Relaxed structures: In(101) on MoN(10−11) (δ-MoN structure)

The metal film is strained to fit the substrate, and the learned potential PET-MAD placed it. DFT then relaxed the substrate's upper half and the film's two nearest planes, with the rest of the film rigid.

The strained film alone (40 In atoms), relaxed in r2SCAN+rVV10:
40
Lattice="-5.9881 -5.3475 0 10.0684 -5.3475 0 0 0 31.8778" pbc="T T F"
In 0.218 -8.314 17.536
In 3.439 -8.344 17.532
In -4.833 -5.68 17.534
In -1.593 -5.656 17.542
In 1.626 -5.654 17.54
In 8.018 -5.686 17.497
In 4.804 -5.637 17.545
In -0.239 -3 17.524
In 2.977 -2.958 17.525
In 6.593 -8.346 17.558
In 8.009 -5.469 20.543
In 0.208 -8.143 20.597
In 3.415 -8.146 20.599
In 6.631 -8.139 20.614
In -4.842 -5.468 20.6
In -1.635 -5.467 20.599
In 1.591 -5.468 20.603
In 4.81 -5.473 20.6
In -0.23 -2.798 20.586
In 2.986 -2.801 20.585
In 0.139 -8.046 23.635
In 3.35 -8.046 23.635
In 6.561 -8.046 23.635
In -4.895 -5.372 23.635
In -1.684 -5.372 23.635
In 1.527 -5.372 23.635
In 4.738 -5.372 23.635
In 7.95 -5.372 23.635
In -0.296 -2.699 23.635
In 2.916 -2.699 23.635
In 3.658 -9.915 26.334
In -1.376 -7.242 26.334
In 1.835 -7.242 26.334
In 5.046 -7.242 26.334
In -3.199 -4.568 26.334
In 0.012 -4.568 26.334
In 3.223 -4.568 26.334
In 6.435 -4.568 26.334
In -1.811 -1.894 26.334
In 1.4 -1.894 26.334

The substrate's slab alone (48 Mo and 48 N atoms), relaxed in r2SCAN+rVV10:
96
Lattice="-5.9881 -5.3475 0 10.0684 -5.3475 0 0 0 31.8778" pbc="T T F"
N -0.95 -6.489 5.5
N 7.078 -6.489 5.5
N -1.985 -3.821 5.52
N 6.043 -3.822 5.52
Mo 2.14 -8.374 5.948
Mo 0.099 -3.026 5.948
Mo 6.252 -8.326 5.959
N 4.111 -7.619 6.035
Mo -2.791 -5.67 5.96
Mo 1.103 -5.705 5.964
Mo 5.237 -5.67 5.96
Mo 9.131 -5.705 5.964
N -4.926 -4.945 6.04
N 3.102 -4.945 6.04
Mo 4.212 -2.978 5.959
N 2.071 -2.271 6.035
N 1.08 -7.266 7.401
N 0.043 -4.558 7.403
N 8.071 -4.558 7.403
N -0.96 -1.918 7.401
Mo 4.079 -9.185 7.502
Mo 3.047 -6.474 7.509
Mo 2.039 -3.837 7.502
Mo 1.007 -1.127 7.509
Mo -0.992 -6.511 7.583
Mo 7.036 -6.511 7.583
Mo -2.009 -3.823 7.6
Mo 6.019 -3.823 7.6
N 6.102 -8.398 8.037
N -2.943 -5.715 8.037
N 5.085 -5.715 8.037
N 4.062 -3.05 8.037
N 3.303 -7.934 9.15
N 1.263 -2.587 9.15
N -5.841 -5.287 9.165
N 2.187 -5.287 9.165
Mo 1.296 -7.289 9.602
Mo -3.779 -4.519 9.644
Mo 4.249 -4.519 9.644
Mo 0.192 -4.395 9.602
Mo 8.22 -4.395 9.602
Mo -0.744 -1.941 9.602
Mo 5.31 -7.163 9.653
Mo 3.27 -1.815 9.653
N -0.696 -6.391 9.768
N 7.332 -6.391 9.768
N -1.842 -3.765 9.885
N 6.187 -3.765 9.885
N 5.221 -8.723 11.138
N -3.869 -6.086 11.131
N 4.159 -6.086 11.131
N 3.18 -3.375 11.138
Mo 4.151 -10.607 11.299
Mo 3.187 -8.049 11.314
Mo -0.846 -7.898 11.313
Mo 7.182 -7.898 11.313
Mo -1.829 -5.373 11.308
Mo 6.199 -5.373 11.308
Mo 2.111 -5.26 11.299
Mo 1.147 -2.701 11.314
N 1.218 -7.205 11.769
N 0.134 -4.543 11.78
N 8.162 -4.543 11.78
N -0.822 -1.857 11.769
N -1.671 -6.769 12.942
N 6.357 -6.769 12.942
N -2.659 -4.082 12.884
N 5.369 -4.082 12.884
Mo -3.631 -5.939 13.35
Mo 4.397 -5.939 13.35
Mo 5.45 -8.694 13.352
Mo 0.367 -5.998 13.429
Mo 8.395 -5.998 13.429
Mo 3.41 -3.347 13.352
Mo 1.393 -8.662 13.453
N 3.386 -7.915 13.527
N -5.691 -5.229 13.521
N 2.337 -5.229 13.521
Mo -0.647 -3.315 13.453
N 1.346 -2.567 13.527
N 0.325 -7.534 14.899
N -0.691 -4.871 14.905
N 7.338 -4.871 14.905
N -1.715 -2.187 14.899
Mo 3.333 -9.447 14.982
Mo -1.816 -6.821 14.986
Mo 2.319 -6.787 14.968
Mo 6.212 -6.821 14.986
Mo -2.837 -4.157 14.987
Mo 5.192 -4.158 14.987
Mo 1.293 -4.1 14.982
Mo 0.279 -1.439 14.968
N 5.398 -8.672 15.435
N -3.66 -5.994 15.432
N 4.368 -5.994 15.432
N 3.358 -3.325 15.435

The strained film alone (40 In atoms), relaxed in r2SCAN+rVV10:
40
Lattice="-5.9881 -5.3475 0 10.0684 -5.3475 0 0 0 31.8778" pbc="T T F"
In 0.49 -7.202 17.039
In 3.701 -7.202 17.039
In 6.913 -7.202 17.039
In -4.544 -4.528 17.039
In -1.333 -4.528 17.039
In 1.878 -4.528 17.039
In 5.09 -4.528 17.039
In 8.301 -4.528 17.039
In 0.055 -1.854 17.039
In 3.267 -1.854 17.039
In 4.026 -9.084 19.915
In -1.008 -6.41 19.915
In 2.203 -6.41 19.915
In 5.414 -6.41 19.915
In 8.626 -6.41 19.915
In -2.831 -3.737 19.915
In 0.38 -3.737 19.915
In 3.591 -3.737 19.915
In 6.803 -3.737 19.915
In 1.768 -1.063 19.915
In 2.49 -8.276 22.777
In 5.701 -8.276 22.777
In -2.544 -5.602 22.777
In 0.667 -5.602 22.777
In 3.878 -5.602 22.777
In 7.09 -5.602 22.777
In -1.156 -2.928 22.777
In 2.056 -2.928 22.777
In 5.267 -2.929 22.777
In 0.233 -0.255 22.777
In 0.975 -7.471 25.476
In 4.186 -7.471 25.476
In 7.398 -7.471 25.476
In -4.059 -4.798 25.476
In -0.848 -4.798 25.476
In 2.363 -4.798 25.476
In 5.575 -4.798 25.476
In 8.786 -4.798 25.476
In 0.541 -2.124 25.476
In 3.752 -2.124 25.476
